Relaxed structures from a DFT study of these cases:
- the reaction Sc* + F* + Hacac(g) → Sc(acac)* + HF(g) at a top Sc atom (originally bonded to 6 F) on ScF3(100) at its sixfold site
- the reaction Sc(acac)* + 2 F* → Sc vacancy + ScF2(acac)(g) at a top Sc atom (originally bonded to 6 F) on ScF3(100) at its sixfold site
- the reaction Sc* + 3 F* → Sc vacancy + ScF3(g) at a top Sc atom (originally bonded to 6 F) on ScF3(100) at its sixfold site
- the reaction Sc* + 3 F* + Hacac(g) → Sc vacancy + ScF2(acac)(g) + HF(g) at a top Sc atom (originally bonded to 6 F) on ScF3(100) at its sixfold site
- the etch reaction ScF3(s) + Hacac(g) → ScF2(acac)(g) + HF(g) of bulk ScF3 (Pm-3m)
- the reaction Sc* + F* + Sn(acac)2(g) → Sc(acac)* + SnF(acac)(g) at a top Sc atom (originally bonded to 6 F) on ScF3(100) at its sixfold site
- the reaction Sc* + 3 F* + Sn(acac)2(g) → Sc vacancy + ScF2(acac)(g) + SnF(acac)(g) at a top Sc atom (originally bonded to 6 F) on ScF3(100) at its sixfold site
- a top Sc atom (originally bonded to 6 F) carrying 1 acac (the surface has 1 F fewer) on ScF3(100) at its sixfold site

They can include metastable forms and reference structures, such as a clean host or a free molecule. Learned potentials proposed many of the starting structures, and made any amorphous part.

A slab (C5F89H7O2Sc30), relaxed in r2SCAN+rVV10 with the first 35 atoms held:
133
Lattice="12.7155 0 0 0 12.7155 0 0 0 32.5" pbc="T T F"
F 8.837 1.39 6.002
F 1.21 3.934 6.002
F 6.298 6.477 6
F 11.379 9.02 6.001
F 3.749 11.561 6.002
Sc 8.912 1.263 7.825
Sc 1.282 3.806 7.824
Sc 6.368 6.349 7.822
Sc 11.455 8.892 7.823
Sc 3.825 11.435 7.824
F 10.866 0.598 7.906
F 0.639 1.844 7.917
F 3.237 3.141 7.907
F 5.725 4.387 7.915
F 8.323 5.684 7.906
F 10.812 6.931 7.918
F 0.694 8.227 7.903
F 3.183 9.474 7.919
F 5.78 10.771 7.904
F 8.268 12.017 7.918
F 4.487 0.663 8.087
F 6.963 1.904 8.101
F 9.573 3.205 8.089
F 12.049 4.447 8.099
F 1.943 5.748 8.091
F 4.419 6.989 8.096
F 7.029 8.292 8.088
F 9.506 9.533 8.1
F 12.117 10.835 8.087
F 1.877 12.076 8.102
Sc 0.005 0.001 8.293
Sc 5.091 2.544 8.293
Sc 10.177 5.087 8.293
Sc 2.548 7.63 8.292
Sc 7.634 10.173 8.293
F 8.998 1.136 9.972
F 1.334 3.682 10.002
F 6.416 6.238 9.969
F 11.506 8.747 9.969
F 3.892 11.323 9.968
F 12.64 0.178 10.205
F 5.01 2.683 10.205
F 10.107 5.243 10.206
F 2.476 7.784 10.205
F 7.56 10.315 10.209
Sc 8.911 1.267 11.921
F 7.003 1.906 11.928
Sc 6.366 6.348 11.922
Sc 11.457 8.895 11.919
F 12.094 10.807 11.878
Sc 3.824 11.43 11.919
F 4.475 0.623 12.001
F 9.555 3.177 11.992
Sc 1.283 3.804 11.989
F 12.071 4.447 12.003
F 1.937 5.727 11.96
F 4.457 7 12.004
F 7.01 8.265 11.998
F 9.54 9.536 12.001
F 1.909 12.08 11.99
F 10.804 0.621 12.237
F 3.192 3.145 12.227
F 5.728 4.451 12.21
F 8.261 5.715 12.166
F 10.814 7.007 12.24
F 0.633 8.256 12.217
F 3.183 9.537 12.182
F 5.721 10.794 12.212
F 8.272 12.084 12.211
Sc 0.003 12.696 12.246
F 0.637 1.886 12.262
Sc 5.103 2.529 12.261
Sc 10.182 5.084 12.265
Sc 2.55 7.615 12.267
Sc 7.639 10.165 12.268
F 8.796 1.436 13.992
F 1.23 4.04 13.985
F 6.318 6.495 13.993
F 11.417 9.147 13.988
F 3.732 11.551 13.988
F 5.309 2.347 14.204
F 10.125 5.003 14.219
F 2.634 7.562 14.229
F 7.7 10.055 14.227
F 12.691 12.324 14.192
F 0.591 1.841 15.534
F 3.196 3.113 15.806
Sc 8.876 1.304 15.903
Sc 6.367 6.358 15.906
Sc 11.466 8.956 15.898
Sc 3.808 11.42 15.896
Sc 1.268 3.732 15.982
F 12.089 4.419 16.115
F 5.766 4.469 16.098
F 10.837 7.08 16.092
F 0.611 8.303 16.115
F 5.683 10.792 16.102
F 8.281 12.128 16.099
Sc 0.011 0.053 16.217
F 10.751 0.627 16.153
F 1.925 5.647 16.214
F 8.227 5.738 16.189
F 3.206 9.555 16.196
F 4.449 0.542 16.299
Sc 5.06 2.529 16.312
F 9.518 3.135 16.3
F 4.519 6.959 16.32
F 7 8.212 16.288
F 9.605 9.546 16.283
F 1.94 12.038 16.259
F 7.038 1.871 16.384
Sc 10.206 5.105 16.352
Sc 2.539 7.569 16.367
Sc 7.639 10.174 16.361
F 12.079 10.792 16.438
O 1.281 3.163 17.906
O 0.194 0.558 18.107
F 4.816 2.713 18.137
F 10.223 5.218 18.187
F 2.437 7.653 18.206
F 7.592 10.318 18.192
C 1.58 2.978 19.122
C 0.603 0.68 19.319
H 3.387 3.965 19.491
H 1.986 5.038 19.48
C 1.25 1.8 19.823
C 2.342 4.061 19.808
H 0.806 11.332 19.776
H 11.976 12.026 20.229
C 0.335 12.219 20.206
H 1.541 1.762 20.862
H 2.298 3.981 20.892
H 0.699 12.368 21.219

A slab (C5F89H7O2Sc30), relaxed in r2SCAN+rVV10 with the first 35 atoms held:
133
Lattice="12.7155 0 0 0 12.7155 0 0 0 32.5" pbc="T T F"
F 8.837 1.39 6.002
F 1.21 3.934 6.002
F 6.298 6.477 6
F 11.379 9.02 6.001
F 3.749 11.561 6.002
Sc 8.912 1.263 7.825
Sc 1.282 3.806 7.824
Sc 6.368 6.349 7.822
Sc 11.455 8.892 7.823
Sc 3.825 11.435 7.824
F 10.866 0.598 7.906
F 0.639 1.844 7.917
F 3.237 3.141 7.907
F 5.725 4.387 7.915
F 8.323 5.684 7.906
F 10.812 6.931 7.918
F 0.694 8.227 7.903
F 3.183 9.474 7.919
F 5.78 10.771 7.904
F 8.268 12.017 7.918
F 4.487 0.663 8.087
F 6.963 1.904 8.101
F 9.573 3.205 8.089
F 12.049 4.447 8.099
F 1.943 5.748 8.091
F 4.419 6.989 8.096
F 7.029 8.292 8.088
F 9.506 9.533 8.1
F 12.117 10.835 8.087
F 1.877 12.076 8.102
Sc 0.005 0.001 8.293
Sc 5.091 2.544 8.293
Sc 10.177 5.087 8.293
Sc 2.548 7.63 8.292
Sc 7.634 10.173 8.293
F 8.983 1.161 9.977
F 1.372 3.761 9.968
F 6.452 6.235 9.973
F 11.539 8.847 10.001
F 3.881 11.343 9.969
F 12.605 0.046 10.209
F 5.009 2.672 10.211
F 10.071 5.164 10.207
F 2.453 7.731 10.209
F 7.548 10.31 10.205
Sc 8.911 1.27 11.928
Sc 1.28 3.81 11.92
Sc 6.368 6.355 11.925
F 4.449 6.964 11.926
Sc 3.828 11.439 11.92
F 4.433 0.649 12.026
F 0.676 1.898 11.993
F 6.987 1.888 11.997
F 9.528 3.185 12.031
F 12.075 4.425 12.008
F 6.987 8.274 12.021
Sc 11.457 8.894 11.99
F 9.529 9.539 11.987
F 1.902 12.052 12.012
F 1.893 5.724 12.105
F 10.843 6.965 12.074
F 10.818 0.658 12.227
F 3.189 3.207 12.226
F 5.756 4.445 12.199
F 8.267 5.74 12.235
F 0.669 8.289 12.235
F 3.223 9.531 12.17
F 5.731 10.837 12.177
F 12.084 10.828 12.177
F 8.294 12.085 12.193
Sc 0.015 0.012 12.257
Sc 5.095 2.542 12.273
Sc 10.18 5.087 12.271
Sc 2.564 7.625 12.268
Sc 7.643 10.173 12.267
F 8.828 1.404 14.001
F 1.131 3.738 13.998
F 6.231 6.49 13.999
F 11.28 8.816 13.987
F 3.756 11.535 13.993
F 0.203 0.291 14.209
F 5.169 2.43 14.235
F 10.229 5.002 14.234
F 2.799 7.504 14.212
F 7.615 10.116 14.222
F 12.102 10.876 15.563
F 0.678 8.257 15.802
Sc 8.899 1.312 15.912
Sc 1.243 3.762 15.912
Sc 6.335 6.379 15.913
Sc 3.827 11.432 15.904
Sc 11.496 8.961 15.988
F 3.124 3.136 16.083
F 5.729 4.488 16.142
F 9.574 9.566 16.143
F 10.787 0.683 16.174
F 1.908 5.613 16.204
F 8.204 5.739 16.159
F 10.851 7.037 16.156
F 3.219 9.562 16.192
F 5.689 10.824 16.166
F 8.29 12.155 16.154
Sc 12.704 12.654 16.239
F 4.448 0.569 16.28
F 7.047 1.905 16.326
F 9.528 3.154 16.284
F 12.121 4.403 16.276
Sc 2.518 7.604 16.317
F 6.972 8.225 16.266
F 1.963 12.065 16.279
F 0.653 1.915 16.437
Sc 5.081 2.539 16.369
Sc 10.182 5.141 16.373
F 4.496 6.957 16.401
Sc 7.665 10.18 16.361
O 11.855 9.387 17.915
F 2.228 7.704 18.142
O 12.54 12.134 18.127
F 4.944 2.627 18.201
F 10.164 5.181 18.216
F 7.646 10.263 18.198
C 12.18 9.363 19.139
C 0.052 11.791 19.344
H 0.338 7.507 19.541
H 11.292 7.453 19.474
H 1.478 0.566 19.843
C 12.14 8.04 19.828
C 12.599 10.508 19.846
C 0.537 0.175 20.237
H 12.534 0.998 20.215
H 12.117 8.135 20.911
H 0.121 10.365 20.891
H 0.685 12.563 21.263

A slab (C5F89H7O2Sc30), relaxed in r2SCAN+rVV10 with the first 35 atoms held:
133
Lattice="12.7155 0 0 0 12.7155 0 0 0 32.5" pbc="T T F"
F 8.837 1.39 6.002
F 1.21 3.934 6.002
F 6.298 6.477 6
F 11.379 9.02 6.001
F 3.749 11.561 6.002
Sc 8.912 1.263 7.825
Sc 1.282 3.806 7.824
Sc 6.368 6.349 7.822
Sc 11.455 8.892 7.823
Sc 3.825 11.435 7.824
F 10.866 0.598 7.906
F 0.639 1.844 7.917
F 3.237 3.141 7.907
F 5.725 4.387 7.915
F 8.323 5.684 7.906
F 10.812 6.931 7.918
F 0.694 8.227 7.903
F 3.183 9.474 7.919
F 5.78 10.771 7.904
F 8.268 12.017 7.918
F 4.487 0.663 8.087
F 6.963 1.904 8.101
F 9.573 3.205 8.089
F 12.049 4.447 8.099
F 1.943 5.748 8.091
F 4.419 6.989 8.096
F 7.029 8.292 8.088
F 9.506 9.533 8.1
F 12.117 10.835 8.087
F 1.877 12.076 8.102
Sc 0.005 0.001 8.293
Sc 5.091 2.544 8.293
Sc 10.177 5.087 8.293
Sc 2.548 7.63 8.292
Sc 7.634 10.173 8.293
F 8.99 1.15 9.983
F 1.324 3.689 10.003
F 6.397 6.21 9.972
F 11.51 8.74 9.975
F 3.909 11.327 9.981
F 12.653 0.156 10.206
F 5.023 2.699 10.205
F 10.118 5.276 10.204
F 2.473 7.783 10.209
F 7.525 10.348 10.195
F 6.948 8.298 11.841
F 9.508 3.204 11.904
Sc 6.365 6.367 11.923
Sc 11.45 8.88 11.924
F 12.048 10.803 11.899
Sc 3.828 11.439 11.931
F 4.425 0.648 12.017
Sc 8.911 1.273 11.954
F 6.978 1.856 11.961
Sc 1.273 3.802 11.989
F 12.05 4.406 12.021
F 1.883 5.745 11.981
F 4.437 6.959 12.026
F 9.519 9.489 11.98
F 1.903 12.034 11.999
F 8.335 12.047 12.131
F 10.826 0.651 12.237
F 3.2 3.198 12.204
F 5.77 4.461 12.245
F 8.27 5.778 12.169
F 0.642 8.303 12.238
F 3.231 9.528 12.188
Sc 7.635 10.165 12.214
Sc 0 12.687 12.244
F 0.678 1.865 12.256
Sc 5.102 2.547 12.257
Sc 10.166 5.071 12.26
F 10.854 6.98 12.254
Sc 2.546 7.619 12.269
F 5.743 10.854 12.261
F 8.869 1.558 13.986
F 1.22 4.007 13.992
F 6.364 6.65 14.005
F 11.339 9.084 14.006
F 3.753 11.549 14.017
F 7.61 9.653 14.149
F 5.246 2.409 14.204
F 10.055 4.937 14.215
F 2.632 7.571 14.234
F 0.004 12.272 14.181
F 8.027 12.027 14.818
F 0.536 1.801 15.556
Sc 8.731 0.98 15.872
F 3.163 3.138 15.858
Sc 6.394 6.516 15.921
Sc 11.401 8.85 15.908
Sc 3.781 11.468 15.927
F 10.661 0.396 16.037
Sc 1.219 3.708 15.984
Sc 7.692 10.427 16.009
F 12.026 4.364 16.092
F 5.764 4.594 16.071
F 0.564 8.244 16.086
F 1.891 5.641 16.223
F 8.204 5.781 16.216
F 10.748 7.001 16.153
F 3.214 9.581 16.207
F 5.718 10.884 16.225
Sc 12.657 12.703 16.193
F 4.378 0.605 16.308
F 6.938 1.733 16.294
Sc 5.064 2.615 16.296
F 9.417 2.903 16.293
Sc 10.093 4.888 16.337
F 4.524 7.045 16.333
F 9.54 9.617 16.268
F 1.904 12.02 16.287
Sc 2.515 7.57 16.356
F 7.015 8.413 16.42
F 12.063 10.69 16.431
F 8.281 12.01 17.168
O 1.197 3.136 17.91
O 0.078 0.524 18.086
F 4.881 2.798 18.131
F 10.137 5.016 18.171
F 2.405 7.676 18.196
C 1.491 2.929 19.122
C 0.478 0.642 19.298
H 3.326 3.869 19.483
H 1.951 4.973 19.508
C 1.131 1.755 19.814
C 2.289 3.983 19.817
H 0.715 11.302 19.77
H 11.85 11.959 20.16
C 0.204 12.178 20.18
H 1.418 1.705 20.854
H 2.257 3.886 20.9
H 0.525 12.337 21.206

A slab (C5F89H7O2Sc30), relaxed in r2SCAN+rVV10 with the first 35 atoms held:
133
Lattice="12.7155 0 0 0 12.7155 0 0 0 32.5" pbc="T T F"
F 8.837 1.39 6.002
F 1.21 3.934 6.002
F 6.298 6.477 6
F 11.379 9.02 6.001
F 3.749 11.561 6.002
Sc 8.912 1.263 7.825
Sc 1.282 3.806 7.824
Sc 6.368 6.349 7.822
Sc 11.455 8.892 7.823
Sc 3.825 11.435 7.824
F 10.866 0.598 7.906
F 0.639 1.844 7.917
F 3.237 3.141 7.907
F 5.725 4.387 7.915
F 8.323 5.684 7.906
F 10.812 6.931 7.918
F 0.694 8.227 7.903
F 3.183 9.474 7.919
F 5.78 10.771 7.904
F 8.268 12.017 7.918
F 4.487 0.663 8.087
F 6.963 1.904 8.101
F 9.573 3.205 8.089
F 12.049 4.447 8.099
F 1.943 5.748 8.091
F 4.419 6.989 8.096
F 7.029 8.292 8.088
F 9.506 9.533 8.1
F 12.117 10.835 8.087
F 1.877 12.076 8.102
Sc 0.005 0.001 8.293
Sc 5.091 2.544 8.293
Sc 10.177 5.087 8.293
Sc 2.548 7.63 8.292
Sc 7.634 10.173 8.293
F 8.99 1.15 9.983
F 1.324 3.689 10.003
F 6.397 6.209 9.972
F 11.51 8.739 9.975
F 3.909 11.327 9.981
F 12.652 0.156 10.206
F 5.024 2.698 10.205
F 10.119 5.274 10.203
F 2.475 7.784 10.209
F 7.525 10.346 10.195
F 6.949 8.297 11.841
F 9.51 3.202 11.904
Sc 6.365 6.366 11.922
Sc 11.45 8.879 11.924
F 12.049 10.802 11.899
Sc 3.829 11.439 11.931
F 4.426 0.647 12.017
Sc 8.912 1.272 11.953
F 6.979 1.856 11.961
Sc 1.274 3.801 11.989
F 12.051 4.406 12.022
F 1.884 5.744 11.98
F 4.437 6.958 12.026
F 9.52 9.49 11.98
F 1.903 12.034 11.998
F 8.334 12.047 12.13
F 10.826 0.649 12.237
F 3.201 3.197 12.203
F 5.77 4.46 12.246
F 8.27 5.776 12.167
F 0.642 8.301 12.237
F 3.231 9.528 12.189
Sc 7.636 10.163 12.214
Sc 0.001 12.687 12.243
F 0.678 1.864 12.256
Sc 5.103 2.546 12.257
Sc 10.167 5.07 12.26
F 10.854 6.979 12.254
Sc 2.546 7.618 12.269
F 5.743 10.852 12.26
F 8.869 1.558 13.987
F 1.223 4.005 13.992
F 6.366 6.648 14.005
F 11.34 9.082 14.006
F 3.753 11.55 14.016
F 7.61 9.651 14.149
F 5.246 2.407 14.204
F 10.054 4.937 14.215
F 2.632 7.569 14.234
F 0.006 12.271 14.181
F 8.037 12.023 14.819
F 0.538 1.799 15.555
Sc 8.733 0.98 15.871
F 3.164 3.136 15.86
Sc 6.396 6.514 15.921
Sc 11.403 8.848 15.909
Sc 3.783 11.466 15.925
F 10.662 0.395 16.036
Sc 1.221 3.706 15.984
Sc 7.694 10.425 16.01
F 12.027 4.363 16.087
F 5.766 4.591 16.071
F 0.565 8.242 16.085
F 1.893 5.639 16.225
F 8.206 5.779 16.218
F 10.749 6.998 16.153
F 3.216 9.579 16.205
F 5.72 10.882 16.221
Sc 12.658 12.701 16.192
F 4.38 0.602 16.31
F 6.94 1.73 16.292
Sc 5.066 2.613 16.296
F 9.419 2.901 16.292
Sc 10.096 4.887 16.337
F 4.526 7.043 16.333
F 9.542 9.614 16.27
F 1.905 12.019 16.286
Sc 2.517 7.568 16.356
F 7.017 8.409 16.42
F 12.065 10.688 16.429
F 8.279 12.006 17.17
O 1.196 3.135 17.91
O 0.079 0.522 18.085
F 4.884 2.797 18.132
F 10.147 5.011 18.171
F 2.406 7.677 18.195
C 1.492 2.928 19.122
C 0.484 0.638 19.296
H 3.325 3.873 19.474
H 1.946 4.972 19.514
C 1.137 1.751 19.812
C 2.29 3.981 19.816
H 0.721 11.296 19.757
H 11.862 11.954 20.165
C 0.216 12.171 20.176
H 1.427 1.699 20.851
H 2.266 3.879 20.899
H 0.548 12.324 21.2
